Relaxed structures: Cmcm FeAl6(001) on P63mc AlN(10-10)

4 cells of FeAl6(001) on 6 of AlN(10-10), with [010] along [1-210]; the film is strained by +1.2% and −2.9% in the plane and +1.3% along its normal. The learned potential PET-MAD placed the film on the substrate, for up to three pairs of terminations. DFT then relaxed up to 6 Å on each side of the interface, with the rest of the substrate held and the rest of the film rigid, and the same atoms of each slab alone.

The interface (156 Al, 12 Fe and 84 N atoms), relaxed in r2SCAN+rVV10:
252
Lattice="6.2031 0 0 0 14.9154 0 0 0 44.8" pbc="T T F"
N 3.1 3.088 6.829
N 6.202 3.088 6.829
N 3.1 8.06 6.829
N 6.202 8.06 6.829
N 3.1 13.032 6.829
N 6.202 13.032 6.829
Al 3.099 4.838 7.025
Al 6.2 4.838 7.025
Al 3.099 9.81 7.025
Al 6.2 9.81 7.025
Al 3.099 14.782 7.025
Al 6.2 14.782 7.025
Al 1.55 2.504 7.595
Al 4.652 2.504 7.595
Al 1.55 7.476 7.595
Al 4.652 7.476 7.595
Al 1.55 12.448 7.595
Al 4.652 12.448 7.595
N 1.548 0.605 7.658
N 4.65 0.605 7.658
N 1.548 5.576 7.658
N 4.65 5.576 7.658
N 1.548 10.548 7.658
N 4.65 10.548 7.658
N 1.55 3.065 9.469
N 4.651 3.065 9.469
Al 1.55 4.949 9.505
Al 4.651 4.949 9.505
N 1.55 8.037 9.469
N 4.651 8.037 9.469
Al 1.55 9.921 9.505
Al 4.651 9.921 9.505
N 1.55 13.008 9.469
N 4.651 13.008 9.469
Al 1.55 14.893 9.505
Al 4.651 14.893 9.505
N 3.1 0.586 10.355
N 6.202 0.586 10.355
Al 3.101 2.49 10.351
Al 6.202 2.49 10.351
N 3.1 5.558 10.355
N 6.202 5.558 10.355
Al 3.101 7.461 10.351
Al 6.202 7.461 10.351
N 3.1 10.53 10.355
N 6.202 10.53 10.355
Al 3.101 12.433 10.351
Al 6.202 12.433 10.351
N 0 3.066 12.149
N 3.102 3.066 12.149
Al 0 4.963 12.149
Al 3.102 4.963 12.149
N 0 8.038 12.149
N 3.102 8.038 12.149
Al 0 9.935 12.149
Al 3.102 9.935 12.149
N 0 13.01 12.149
N 3.102 13.01 12.149
Al 0 14.907 12.149
Al 3.102 14.907 12.149
N 1.551 0.58 13.045
N 4.652 0.58 13.045
Al 1.551 2.478 13.045
Al 4.652 2.478 13.045
N 1.551 5.552 13.045
N 4.652 5.552 13.045
Al 1.551 7.449 13.045
Al 4.652 7.449 13.045
N 1.551 10.524 13.045
N 4.652 10.524 13.045
Al 1.551 12.421 13.045
Al 4.652 12.421 13.045
N 1.551 3.066 14.835
N 4.652 3.066 14.835
Al 1.551 4.963 14.835
Al 4.652 4.963 14.835
N 1.551 8.038 14.835
N 4.652 8.038 14.835
Al 1.551 9.935 14.835
Al 4.652 9.935 14.835
N 1.551 13.01 14.835
N 4.652 13.01 14.835
Al 1.551 14.907 14.835
Al 4.652 14.907 14.835
N 0 0.58 15.731
N 3.102 0.58 15.731
Al 0 2.478 15.731
Al 3.102 2.478 15.731
N 0 5.552 15.731
N 3.102 5.552 15.731
Al 0 7.449 15.731
Al 3.102 7.449 15.731
N 0 10.524 15.731
N 3.102 10.524 15.731
Al 0 12.421 15.731
Al 3.102 12.421 15.731
N 0 3.066 17.521
N 3.102 3.066 17.521
Al 0 4.963 17.521
Al 3.102 4.963 17.521
N 0 8.038 17.521
N 3.102 8.038 17.521
Al 0 9.935 17.521
Al 3.102 9.935 17.521
N 0 13.01 17.521
N 3.102 13.01 17.521
Al 0 14.907 17.521
Al 3.102 14.907 17.521
N 1.551 0.58 18.417
N 4.652 0.58 18.417
Al 1.551 2.478 18.417
Al 4.652 2.478 18.417
N 1.551 5.552 18.417
N 4.652 5.552 18.417
Al 1.551 7.449 18.417
Al 4.652 7.449 18.417
N 1.551 10.524 18.417
N 4.652 10.524 18.417
Al 1.551 12.421 18.417
Al 4.652 12.421 18.417
N 1.558 3.067 20.203
N 4.649 3.067 20.213
Al 1.537 4.963 20.218
Al 4.639 4.964 20.219
N 1.534 8.043 20.197
N 4.634 8.041 20.197
Al 1.535 9.942 20.217
Al 4.637 9.938 20.214
N 1.551 13.009 20.215
N 4.662 13.013 20.201
Al 1.569 14.908 20.213
Al 4.667 14.911 20.203
N 0.015 0.576 21.096
N 3.128 0.589 21.1
Al 0.01 2.476 21.089
Al 3.098 2.485 21.123
N 3.083 5.55 21.121
N 6.186 5.56 21.114
Al 3.082 7.446 21.081
Al 6.184 7.448 21.077
N 3.087 10.528 21.114
N 6.183 10.529 21.116
Al 3.115 12.42 21.089
Al 6.198 12.422 21.118
N 3.061 8.071 22.849
N 0.029 3.1 22.85
N 3.082 3.087 22.939
Al 3.057 4.978 22.941
Al 6.163 4.984 22.929
N 6.164 8.06 22.851
Al 6.154 9.945 22.919
Al 3.057 9.953 22.919
N 3.14 13.009 22.861
N 6.192 12.999 22.933
Al 0.03 14.893 22.887
Al 3.184 14.907 22.89
N 1.61 0.555 23.717
Al 4.683 2.531 23.746
Al 1.509 7.483 23.741
Al 4.607 7.484 23.743
N 4.722 0.637 23.786
N 1.507 5.59 23.807
N 4.59 5.603 23.799
N 1.488 10.514 23.808
N 4.612 10.511 23.837
Al 1.578 12.416 23.77
Al 1.528 2.46 23.857
Al 4.63 12.418 23.88
Al 1.761 14.754 25.474
Al 5.301 0.806 25.654
Al 1.339 5.526 25.717
Al 1.494 10.135 25.738
Al 4.402 10.071 25.701
Al 4.586 5.579 25.768
Al 5.84 3.313 26.032
Al 2.776 7.807 26.116
Al 5.962 7.929 26.067
Al 2.728 12.422 26.122
Al 1.825 2.186 26.638
Al 5.014 13.362 26.603
Fe 2.978 5.956 27.738
Fe 6.094 9.673 27.761
Al 3.97 0.759 27.928
Al 3.97 3.587 27.933
Al 0.892 12.02 27.955
Al 0.909 14.844 27.988
Al 0.984 4.472 28.143
Al 4.081 11.127 28.144
Fe 6.009 2.221 28.188
Al 0.98 7.216 28.209
Al 4.129 8.371 28.214
Fe 2.925 13.403 28.232
Al 4.999 5.908 29.036
Al 1.918 9.684 29.032
Al 1.844 2.197 29.306
Al 4.971 13.421 29.285
Al 5.812 0.919 30.239
Al 5.755 3.543 30.219
Al 2.804 4.657 30.209
Al 2.766 7.256 30.232
Al 5.879 8.36 30.242
Al 5.916 10.956 30.2
Al 2.667 12.077 30.23
Al 2.731 14.704 30.248
Al 3.596 2.215 31.11
Al 0.494 5.944 31.11
Al 3.596 9.673 31.11
Al 0.494 13.402 31.11
Al 1.421 0.862 32.413
Fe 5.572 2.217 32.415
Al 1.404 3.592 32.413
Al 4.523 4.591 32.413
Fe 2.471 5.946 32.415
Al 4.506 7.321 32.413
Al 1.421 8.32 32.413
Fe 5.572 9.675 32.415
Al 1.404 11.05 32.413
Al 4.523 12.048 32.413
Fe 2.471 13.404 32.415
Al 4.506 14.779 32.413
Al 3.6 2.222 33.713
Al 0.499 5.951 33.713
Al 3.6 9.68 33.713
Al 0.499 13.409 33.713
Al 5.821 0.917 34.601
Al 5.814 3.526 34.606
Al 2.72 4.646 34.601
Al 2.713 7.255 34.606
Al 5.821 8.374 34.601
Al 5.814 10.984 34.606
Al 2.72 12.103 34.601
Al 2.713 14.713 34.606
Al 1.831 2.222 35.493
Al 4.933 5.951 35.493
Al 1.831 9.68 35.493
Al 4.933 13.409 35.493
Fe 6.03 2.222 36.66
Fe 2.929 5.951 36.66
Fe 6.03 9.68 36.66
Fe 2.929 13.408 36.66
Al 3.961 0.848 36.91
Al 3.96 3.598 36.911
Al 0.859 4.577 36.91
Al 0.858 7.327 36.911
Al 3.961 8.306 36.91
Al 3.96 11.056 36.911
Al 0.859 12.035 36.91
Al 0.858 14.784 36.911
Al 1.718 2.222 38.109
Al 4.82 5.951 38.109
Al 1.718 9.679 38.109
Al 4.82 13.408 38.109

The strained slab of Cmcm FeAl6(001) alone (72 Al and 12 Fe atoms), relaxed in r2SCAN+rVV10:
84
Lattice="6.2031 0 0 0 14.9154 0 0 0 25.6" pbc="T T F"
Al 2.69 7.3 6.62
Al 2.696 12.086 6.621
Al 5.798 0.951 6.655
Al 5.809 3.525 6.652
Al 2.502 4.736 6.688
Al 5.618 8.408 6.655
Al 5.612 10.974 6.658
Al 2.514 14.651 6.686
Al 4.922 5.933 7.332
Al 1.769 9.694 7.305
Al 4.926 13.452 7.335
Al 1.875 2.233 7.36
Al 0.863 7.362 8.748
Al 0.865 12.024 8.747
Al 3.981 0.838 8.774
Al 3.981 3.633 8.766
Al 3.948 8.299 8.827
Al 3.947 11.086 8.829
Fe 6.013 2.235 8.944
Al 0.861 4.572 8.857
Fe 2.894 5.966 8.938
Fe 5.979 9.693 8.933
Fe 2.895 13.419 8.939
Al 0.862 14.813 8.852
Al 1.822 9.693 10.039
Al 1.834 2.236 10.072
Al 4.931 5.973 10.054
Al 4.931 13.414 10.055
Al 5.778 0.936 11.049
Al 5.771 3.533 11.046
Al 2.703 4.664 11.045
Al 2.667 7.264 11.04
Al 5.797 8.39 11.04
Al 5.793 10.993 11.037
Al 2.671 12.12 11.044
Al 2.697 14.72 11.043
Al 3.542 2.233 11.938
Al 0.44 5.962 11.938
Al 3.542 9.69 11.938
Al 0.44 13.419 11.938
Al 1.367 0.879 13.24
Fe 5.518 2.235 13.243
Al 1.35 3.61 13.24
Al 4.469 4.608 13.24
Fe 2.417 5.964 13.243
Al 4.452 7.339 13.24
Al 1.367 8.337 13.24
Fe 5.518 9.693 13.243
Al 1.35 11.068 13.24
Al 4.469 12.066 13.24
Fe 2.417 13.422 13.243
Al 4.452 14.796 13.24
Al 3.546 2.24 14.541
Al 0.444 5.969 14.541
Al 3.546 9.698 14.541
Al 0.444 13.426 14.541
Al 5.767 0.934 15.429
Al 5.76 3.544 15.433
Al 2.665 4.663 15.429
Al 2.658 7.273 15.433
Al 5.767 8.392 15.429
Al 5.76 11.002 15.433
Al 2.665 12.121 15.429
Al 2.658 14.73 15.433
Al 1.777 2.239 16.32
Al 4.879 5.968 16.32
Al 1.777 9.697 16.32
Al 4.879 13.426 16.32
Fe 5.976 2.239 17.488
Fe 2.874 5.968 17.488
Fe 5.976 9.697 17.488
Fe 2.874 13.426 17.488
Al 3.906 0.866 17.738
Al 3.906 3.615 17.739
Al 0.805 4.594 17.738
Al 0.804 7.344 17.739
Al 3.906 8.323 17.738
Al 3.906 11.073 17.739
Al 0.805 12.052 17.738
Al 0.804 14.802 17.739
Al 1.664 2.239 18.936
Al 4.766 5.968 18.936
Al 1.664 9.697 18.936
Al 4.766 13.426 18.936

The interface (156 Al, 12 Fe and 84 N atoms), relaxed in r2SCAN+rVV10:
252
Lattice="6.2031 0 0 0 14.9154 0 0 0 44.8" pbc="T T F"
N 3.1 3.088 7.106
N 6.202 3.088 7.106
N 3.1 8.06 7.106
N 6.202 8.06 7.106
N 3.1 13.032 7.106
N 6.202 13.032 7.106
Al 3.099 4.838 7.302
Al 6.2 4.838 7.302
Al 3.099 9.81 7.302
Al 6.2 9.81 7.302
Al 3.099 14.782 7.302
Al 6.2 14.782 7.302
N 1.548 0.605 7.935
N 4.65 0.605 7.935
Al 1.55 2.504 7.872
Al 4.652 2.504 7.872
N 1.548 5.576 7.935
N 4.65 5.576 7.935
Al 1.55 7.476 7.872
Al 4.652 7.476 7.872
N 1.548 10.548 7.935
N 4.65 10.548 7.935
Al 1.55 12.448 7.872
Al 4.652 12.448 7.872
N 1.55 3.065 9.745
N 4.651 3.065 9.745
N 1.55 8.037 9.745
N 4.651 8.037 9.745
N 1.55 13.008 9.745
N 4.651 13.008 9.745
Al 1.55 4.949 9.781
Al 4.651 4.949 9.781
Al 1.55 9.921 9.781
Al 4.651 9.921 9.781
Al 1.55 14.893 9.781
Al 4.651 14.893 9.781
N 3.1 0.586 10.632
N 6.202 0.586 10.632
Al 3.101 2.49 10.628
Al 6.202 2.49 10.628
N 3.1 5.558 10.632
N 6.202 5.558 10.632
Al 3.101 7.461 10.628
Al 6.202 7.461 10.628
N 3.1 10.53 10.632
N 6.202 10.53 10.632
Al 3.101 12.433 10.628
Al 6.202 12.433 10.628
N 0 3.066 12.426
N 3.102 3.066 12.426
Al 0 4.963 12.426
Al 3.102 4.963 12.426
N 0 8.038 12.426
N 3.102 8.038 12.426
Al 0 9.935 12.426
Al 3.102 9.935 12.426
N 0 13.01 12.426
N 3.102 13.01 12.426
Al 0 14.907 12.426
Al 3.102 14.907 12.426
N 1.551 0.58 13.321
N 4.652 0.58 13.321
Al 1.551 2.478 13.321
Al 4.652 2.478 13.321
N 1.551 5.552 13.321
N 4.652 5.552 13.321
Al 1.551 7.449 13.321
Al 4.652 7.449 13.321
N 1.551 10.524 13.321
N 4.652 10.524 13.321
Al 1.551 12.421 13.321
Al 4.652 12.421 13.321
N 1.551 3.066 15.112
N 4.652 3.066 15.112
Al 1.551 4.963 15.112
Al 4.652 4.963 15.112
N 1.551 8.038 15.112
N 4.652 8.038 15.112
Al 1.551 9.935 15.112
Al 4.652 9.935 15.112
N 1.551 13.01 15.112
N 4.652 13.01 15.112
Al 1.551 14.907 15.112
Al 4.652 14.907 15.112
N 0 0.58 16.008
N 3.102 0.58 16.008
Al 0 2.478 16.008
Al 3.102 2.478 16.008
N 0 5.552 16.008
N 3.102 5.552 16.008
Al 0 7.449 16.008
Al 3.102 7.449 16.008
N 0 10.524 16.008
N 3.102 10.524 16.008
Al 0 12.421 16.008
Al 3.102 12.421 16.008
N 0 3.066 17.798
N 3.102 3.066 17.798
Al 0 4.963 17.798
Al 3.102 4.963 17.798
N 0 8.038 17.798
N 3.102 8.038 17.798
Al 0 9.935 17.798
Al 3.102 9.935 17.798
N 0 13.01 17.798
N 3.102 13.01 17.798
Al 0 14.907 17.798
Al 3.102 14.907 17.798
N 1.551 0.58 18.694
N 4.652 0.58 18.694
Al 1.551 2.478 18.694
Al 4.652 2.478 18.694
N 1.551 5.552 18.694
N 4.652 5.552 18.694
Al 1.551 7.449 18.694
Al 4.652 7.449 18.694
N 1.551 10.524 18.694
N 4.652 10.524 18.694
Al 1.551 12.421 18.694
Al 4.652 12.421 18.694
N 1.556 3.06 20.485
N 4.655 3.064 20.489
Al 1.544 4.959 20.481
Al 4.651 4.961 20.48
N 1.56 8.039 20.482
N 4.664 8.04 20.484
Al 1.558 9.937 20.487
Al 4.657 9.939 20.483
N 1.544 13.011 20.488
N 4.646 13.012 20.489
Al 1.544 14.908 20.499
Al 4.654 14.909 20.489
N 3.105 0.582 21.384
N 6.194 0.575 21.408
Al 0.006 2.468 21.377
Al 3.105 2.474 21.387
N 6.196 5.549 21.374
N 3.095 5.55 21.36
Al 0.013 7.442 21.376
Al 3.112 7.448 21.371
N 0.005 10.531 21.372
N 3.11 10.526 21.381
Al 3.093 12.419 21.381
Al 6.196 12.429 21.39
Al 3.082 4.963 23.144
Al 3.119 0.006 23.178
Al 6.173 0.006 23.235
N 0.037 3.072 23.159
N 3.104 3.074 23.19
Al 6.179 4.964 23.173
N 0.04 8.04 23.17
N 3.134 8.051 23.155
Al 0.011 9.931 23.152
Al 3.133 9.936 23.183
N 3.065 13.02 23.177
N 6.188 13.028 23.191
N 1.528 5.544 24.016
N 4.614 5.587 24.008
N 1.568 10.465 24.037
N 4.678 10.596 24.024
N 1.555 0.528 24.054
N 4.629 0.663 24.125
Al 1.56 2.436 24.107
Al 4.694 2.545 24.062
Al 1.601 7.435 24.084
Al 4.68 7.483 24.055
Al 1.522 12.356 24.099
Al 4.623 12.489 24.061
Al 1.642 4.928 25.812
Al 1.399 9.787 25.846
Al 1.868 14.621 25.768
Al 4.365 5.549 25.896
Al 4.986 10.593 25.893
Al 4.291 0.879 26.113
Al 5.629 3.408 26.629
Al 5.075 8.119 26.647
Al 2.477 7.389 26.719
Al 4.123 13.2 26.718
Al 1.574 2.094 26.785
Al 0.873 12.261 26.795
Al 0.199 6.136 27.634
Al 3.101 10.822 27.616
Al 3.272 3.733 27.681
Al 0.125 14.715 27.651
Al 5.272 2.013 28.91
Fe 1.143 3.505 28.906
Fe 4.356 7.178 28.883
Al 5.44 9.555 28.909
Al 2.34 13.245 28.931
Al 5.392 12.289 29.032
Fe 4.367 14.623 29.023
Al 2.341 1.074 29.113
Al 2.348 5.845 29.141
Al 2.257 8.625 29.088
Fe 1.232 10.976 29.107
Al 5.213 4.669 29.317
Al 0.134 7.197 30.163
Al 3.093 3.428 30.341
Al 3.244 10.929 30.251
Al 0.133 14.622 30.255
Al 0.845 2.187 31.141
Al 4.146 1.058 31.219
Al 0.971 4.811 31.231
Al 4.058 5.963 31.248
Al 4.145 8.539 31.158
Al 0.926 9.655 31.199
Al 1.032 12.256 31.204
Al 4.045 13.378 31.187
Al 4.929 3.525 32.103
Al 1.828 7.253 32.103
Al 4.929 10.982 32.103
Al 1.828 14.711 32.103
Al 5.864 1.155 33.415
Al 2.757 2.146 33.385
Fe 0.717 3.519 33.36
Al 2.762 4.884 33.415
Al 5.859 5.875 33.385
Fe 3.818 7.248 33.36
Al 5.864 8.613 33.415
Al 2.757 9.604 33.385
Fe 0.717 10.977 33.36
Al 2.762 12.341 33.415
Al 5.859 13.332 33.385
Fe 3.818 14.706 33.36
Al 4.944 3.52 34.742
Al 1.842 7.249 34.742
Al 4.944 10.977 34.742
Al 1.842 14.706 34.742
Al 4.089 1.092 35.56
Al 1 2.228 35.56
Al 0.988 4.82 35.56
Al 4.101 5.956 35.56
Al 4.089 8.549 35.56
Al 1 9.685 35.56
Al 0.988 12.278 35.56
Al 4.101 13.414 35.56
Al 3.245 3.528 36.684
Al 0.144 7.257 36.684
Al 3.245 10.986 36.684
Al 0.144 14.714 36.684
Fe 1.115 3.523 37.559
Fe 4.217 7.251 37.559
Fe 1.115 10.98 37.559
Fe 4.217 14.709 37.559
Al 2.341 1.321 37.868
Al 5.435 2 37.865
Al 5.443 5.049 37.868
Al 2.334 5.729 37.865
Al 2.341 8.778 37.868
Al 5.435 9.458 37.865
Al 5.443 12.507 37.868
Al 2.334 13.187 37.865

The strained slab of Cmcm FeAl6(001) alone (72 Al and 12 Fe atoms), relaxed in r2SCAN+rVV10:
84
Lattice="6.2031 0 0 0 14.9154 0 0 0 25.6" pbc="T T F"
Al 1.807 7.23 6.504
Al 5.121 3.771 6.79
Al 5.269 10.787 7.176
Al 2.346 14.799 7.531
Al 4.455 1.323 7.78
Al 1.151 4.937 7.847
Al 1.277 9.564 7.836
Al 4.406 13.284 7.848
Al 3.934 5.948 7.853
Al 3.9 8.557 7.907
Al 1.077 12.369 7.926
Al 0.943 2.268 7.955
Al 0.12 7.271 8.662
Al 3.276 3.529 8.777
Al 3.265 11.025 8.845
Al 0.164 14.75 8.868
Al 5.428 4.941 10.01
Al 5.431 9.591 10.031
Al 2.324 1.223 10.15
Fe 1.267 3.525 10.149
Al 2.314 5.898 10.14
Fe 4.369 7.283 10.105
Fe 1.238 11.033 10.128
Fe 4.327 14.726 10.098
Al 5.398 2.212 10.208
Al 2.305 8.633 10.2
Al 5.393 12.349 10.22
Al 2.309 13.366 10.183
Al 0.169 7.257 11.33
Al 3.247 3.577 11.406
Al 3.209 10.977 11.448
Al 0.093 14.741 11.461
Al 4.087 1.131 12.332
Al 1.005 2.252 12.34
Al 0.989 4.858 12.318
Al 4.125 5.977 12.31
Al 4.149 8.58 12.321
Al 0.946 9.699 12.316
Al 1.006 12.312 12.344
Al 4.069 13.433 12.335
Al 4.964 3.561 13.239
Al 1.862 7.289 13.239
Al 4.964 11.018 13.239
Al 1.862 14.747 13.239
Al 2.791 2.182 14.521
Fe 0.751 3.555 14.496
Al 5.893 5.911 14.521
Fe 3.853 7.284 14.496
Al 2.791 9.639 14.521
Fe 0.751 11.013 14.496
Al 5.893 13.368 14.521
Fe 3.853 14.742 14.496
Al 5.898 1.191 14.551
Al 2.797 4.92 14.551
Al 5.898 8.649 14.551
Al 2.797 12.377 14.551
Al 4.978 3.556 15.877
Al 1.877 7.285 15.877
Al 4.978 11.014 15.877
Al 1.877 14.742 15.877
Al 4.124 1.128 16.696
Al 1.034 2.264 16.696
Al 1.022 4.856 16.696
Al 4.136 5.992 16.696
Al 4.124 8.585 16.696
Al 1.034 9.721 16.696
Al 1.022 12.314 16.696
Al 4.136 13.45 16.696
Al 3.28 3.564 17.82
Al 0.178 7.293 17.82
Al 3.28 11.022 17.82
Al 0.178 14.75 17.82
Fe 1.15 3.559 18.695
Fe 4.251 7.287 18.695
Fe 1.15 11.016 18.695
Fe 4.251 14.745 18.695
Al 2.375 1.357 19.004
Al 5.47 2.036 19.001
Al 5.477 5.085 19.004
Al 2.368 5.765 19.001
Al 2.375 8.814 19.004
Al 5.47 9.494 19.001
Al 5.477 12.543 19.004
Al 2.368 13.223 19.001

The interface (156 Al, 12 Fe and 84 N atoms), relaxed in r2SCAN+rVV10:
252
Lattice="6.2031 0 0 0 14.9154 0 0 0 44.8" pbc="T T F"
N 3.1 3.088 7.1
N 6.202 3.088 7.1
N 3.1 8.06 7.1
N 6.202 8.06 7.1
N 3.1 13.032 7.1
N 6.202 13.032 7.1
Al 3.099 4.838 7.296
Al 6.2 4.838 7.296
Al 3.099 9.81 7.296
Al 6.2 9.81 7.296
Al 3.099 14.782 7.296
Al 6.2 14.782 7.296
N 1.548 0.605 7.929
N 4.65 0.605 7.929
Al 1.55 2.504 7.866
Al 4.652 2.504 7.866
N 1.548 5.576 7.929
N 4.65 5.576 7.929
Al 1.55 7.476 7.866
Al 4.652 7.476 7.866
N 1.548 10.548 7.929
N 4.65 10.548 7.929
Al 1.55 12.448 7.866
Al 4.652 12.448 7.866
N 1.55 3.065 9.739
N 4.651 3.065 9.739
N 1.55 8.037 9.739
N 4.651 8.037 9.739
N 1.55 13.008 9.739
N 4.651 13.008 9.739
Al 1.55 4.949 9.775
Al 4.651 4.949 9.775
Al 1.55 9.921 9.775
Al 4.651 9.921 9.775
Al 1.55 14.893 9.775
Al 4.651 14.893 9.775
N 3.1 0.586 10.626
N 6.202 0.586 10.626
Al 3.101 2.49 10.622
Al 6.202 2.49 10.622
N 3.1 5.558 10.626
N 6.202 5.558 10.626
Al 3.101 7.461 10.622
Al 6.202 7.461 10.622
N 3.1 10.53 10.626
N 6.202 10.53 10.626
Al 3.101 12.433 10.622
Al 6.202 12.433 10.622
N 0 3.066 12.42
N 3.102 3.066 12.42
Al 0 4.963 12.42
Al 3.102 4.963 12.42
N 0 8.038 12.42
N 3.102 8.038 12.42
Al 0 9.935 12.42
Al 3.102 9.935 12.42
N 0 13.01 12.42
N 3.102 13.01 12.42
Al 0 14.907 12.42
Al 3.102 14.907 12.42
N 1.551 0.58 13.315
N 4.652 0.58 13.315
Al 1.551 2.478 13.315
Al 4.652 2.478 13.315
N 1.551 5.552 13.315
N 4.652 5.552 13.315
Al 1.551 7.449 13.315
Al 4.652 7.449 13.315
N 1.551 10.524 13.315
N 4.652 10.524 13.315
Al 1.551 12.421 13.315
Al 4.652 12.421 13.315
N 1.551 3.066 15.106
N 4.652 3.066 15.106
Al 1.551 4.963 15.106
Al 4.652 4.963 15.106
N 1.551 8.038 15.106
N 4.652 8.038 15.106
Al 1.551 9.935 15.106
Al 4.652 9.935 15.106
N 1.551 13.01 15.106
N 4.652 13.01 15.106
Al 1.551 14.907 15.106
Al 4.652 14.907 15.106
N 0 0.58 16.002
N 3.102 0.58 16.002
Al 0 2.478 16.002
Al 3.102 2.478 16.002
N 0 5.552 16.002
N 3.102 5.552 16.002
Al 0 7.449 16.002
Al 3.102 7.449 16.002
N 0 10.524 16.002
N 3.102 10.524 16.002
Al 0 12.421 16.002
Al 3.102 12.421 16.002
N 0 3.066 17.792
N 3.102 3.066 17.792
Al 0 4.963 17.792
Al 3.102 4.963 17.792
N 0 8.038 17.792
N 3.102 8.038 17.792
Al 0 9.935 17.792
Al 3.102 9.935 17.792
N 0 13.01 17.792
N 3.102 13.01 17.792
Al 0 14.907 17.792
Al 3.102 14.907 17.792
N 1.551 0.58 18.688
N 4.652 0.58 18.688
Al 1.551 2.478 18.688
Al 4.652 2.478 18.688
N 1.551 5.552 18.688
N 4.652 5.552 18.688
Al 1.551 7.449 18.688
Al 4.652 7.449 18.688
N 1.551 10.524 18.688
N 4.652 10.524 18.688
Al 1.551 12.421 18.688
Al 4.652 12.421 18.688
N 1.543 3.053 20.486
N 4.652 3.055 20.504
Al 1.544 4.952 20.469
Al 4.647 4.959 20.485
N 1.54 8.041 20.476
N 4.64 8.034 20.478
Al 1.541 9.936 20.477
Al 4.635 9.93 20.472
N 1.553 13.005 20.502
N 4.643 13.014 20.484
Al 1.55 14.904 20.477
Al 4.653 14.911 20.469
N 3.081 5.546 21.342
N 6.182 10.528 21.348
N 3.105 0.567 21.369
N 6.201 0.582 21.358
Al 0.008 2.477 21.414
Al 3.086 2.467 21.38
N 0.006 5.527 21.363
Al 3.088 7.436 21.369
Al 6.193 7.42 21.355
N 3.091 10.53 21.38
Al 3.113 12.421 21.411
Al 6.185 12.416 21.373
Al 3.1 4.966 23.145
N 6.175 8.045 23.135
Al 6.144 9.931 23.118
Al 6.186 14.902 23.13
N 3.045 3.067 23.175
Al 6.179 4.956 23.189
N 3.08 8.058 23.166
Al 3.081 9.946 23.171
N 6.165 13.012 23.17
Al 3.129 14.899 23.152
N 0.036 3.054 23.266
N 3.138 13.002 23.262
N 4.627 5.518 23.933
N 1.549 0.524 23.977
N 4.668 0.675 23.988
Al 4.601 2.559 24.035
N 1.554 5.602 23.991
Al 4.639 7.331 24.041
Al 1.52 7.483 23.998
N 1.487 10.561 23.983
Al 1.51 12.426 24.035
N 4.632 10.513 24.062
Al 1.597 2.406 24.206
Al 4.708 12.419 24.264
Al 4.636 9.46 25.676
Al 1.552 14.688 25.687
Al 4.717 0.469 25.837
Al 1.517 5.469 25.826
Al 1.239 10.105 25.773
Al 3.924 4.246 26.797
Al 4.002 7.109 26.883
Al 0.78 7.855 26.93
Fe 5.705 13.432 26.921
Fe 2.697 1.794 27.018
Al 0.686 3.301 27.056
Al 4.074 11.642 27.138
Fe 5.888 5.586 27.325
Fe 2.836 9.438 27.284
Al 1.524 12.285 27.351
Al 3.436 14.143 27.538
Al 0.636 0.725 27.687
Al 4.684 1.979 28.23
Al 1.688 5.64 28.419
Al 4.862 9.371 28.363
Al 2.529 3.232 29.245
Al 5.602 4.317 29.327
Al 5.642 6.94 29.306
Al 2.576 8.069 29.278
Al 2.497 10.678 29.336
Al 5.817 11.82 29.261
Al 5.507 14.36 29.374
Al 2.602 0.665 29.462
Al 3.285 13.047 30.129
Al 0.249 1.908 30.191
Al 3.417 5.656 30.21
Al 0.311 9.354 30.22
Al 4.328 0.555 31.515
Fe 2.276 1.911 31.517
Al 4.311 3.286 31.515
Al 1.226 4.284 31.515
Fe 5.377 5.64 31.517
Al 1.209 7.015 31.515
Al 4.328 8.013 31.515
Fe 2.276 9.369 31.517
Al 4.311 10.744 31.515
Al 1.226 11.742 31.515
Fe 5.377 13.098 31.517
Al 1.209 14.473 31.515
Al 0.296 1.908 32.817
Al 3.398 5.637 32.817
Al 0.296 9.366 32.817
Al 3.398 13.095 32.817
Al 2.54 0.614 33.699
Al 2.548 3.2 33.703
Al 5.642 4.343 33.699
Al 5.649 6.929 33.703
Al 2.54 8.071 33.699
Al 2.548 10.658 33.703
Al 5.642 11.8 33.699
Al 5.649 14.386 33.703
Al 4.785 1.901 34.691
Al 1.683 5.63 34.691
Al 4.785 9.358 34.691
Al 1.683 13.087 34.691
Fe 2.765 1.903 35.84
Fe 5.867 5.632 35.84
Fe 2.765 9.361 35.84
Fe 5.867 13.09 35.84
Al 0.726 0.521 35.918
Al 0.72 3.28 35.883
Al 3.827 4.25 35.918
Al 3.822 7.009 35.883
Al 0.726 7.979 35.918
Al 0.72 10.738 35.883
Al 3.827 11.708 35.918
Al 3.822 14.467 35.883
Al 4.791 1.907 37.393
Al 1.689 5.636 37.393
Al 4.791 9.365 37.393
Al 1.689 13.093 37.393
Al 2.478 0.599 38.066
Al 2.408 3.178 38.054
Al 5.58 4.328 38.066
Al 5.51 6.907 38.054
Al 2.478 8.057 38.066
Al 2.408 10.635 38.054
Al 5.58 11.786 38.066
Al 5.51 14.364 38.054
